Relaxed crystal structures

ScWO4 (P-1), relaxed in r2SCAN:
{"group": "P-1", "cell": {"a": 4.833, "b": 5.618, "c": 5.094, "alpha": 87.9, "beta": 94.19, "gamma": 91.02}, "sites": [["W", "2i", -0.0119, 0.138, 0.2819], ["Sc", "2i", 0.5122, 0.6596, 0.2313], ["O", "2i", 0.2486, 0.8691, 0.4261], ["O", "2i", 0.7991, 0.8892, 0.0759], ["O", "2i", 0.2506, 0.3593, 0.3933], ["O", "2i", 0.7287, 0.3695, 0.108]]}

LuWO4 (P-1), relaxed in r2SCAN:
{"group": "P-1", "cell": {"a": 5.031, "b": 5.682, "c": 5.219, "alpha": 87.24, "beta": 95.95, "gamma": 90.94}, "sites": [["W", "2i", -0.0136, 0.1378, 0.2836], ["Lu", "2i", 0.5079, 0.6751, 0.2294], ["O", "2i", 0.238, 0.8685, 0.4368], ["O", "2i", 0.8003, 0.9052, 0.0678], ["O", "2i", 0.2493, 0.3525, 0.383], ["O", "2i", 0.7394, 0.3757, 0.1204]]}

ScWO4 (C2/m), relaxed in r2SCAN:
{"group": "C2/m", "cell": {"a": 9.601, "b": 6.007, "c": 4.798, "beta": 92.87}, "sites": [["W", "4g", 0, 0.7233, 0], ["Sc", "4i", 0.229, 0, 0.518], ["O", "8j", 0.1447, 0.2597, 0.2824], ["O", "4i", 0.3938, 0, 0.2123], ["O", "4i", 0.0854, 0, 0.8155]]}

TiPO4 (Cmcm), relaxed in r2SCAN:
{"group": "Cmcm", "cell": {"a": 5.33, "b": 7.944, "c": 6.318}, "sites": [["Ti", "4a", 0, 0, 0], ["P", "4c", 0, 0.3494, 0.25], ["O", "8f", 0, 0.2419, 0.0509], ["O", "8g", 0.2396, 0.4619, 0.25]]}
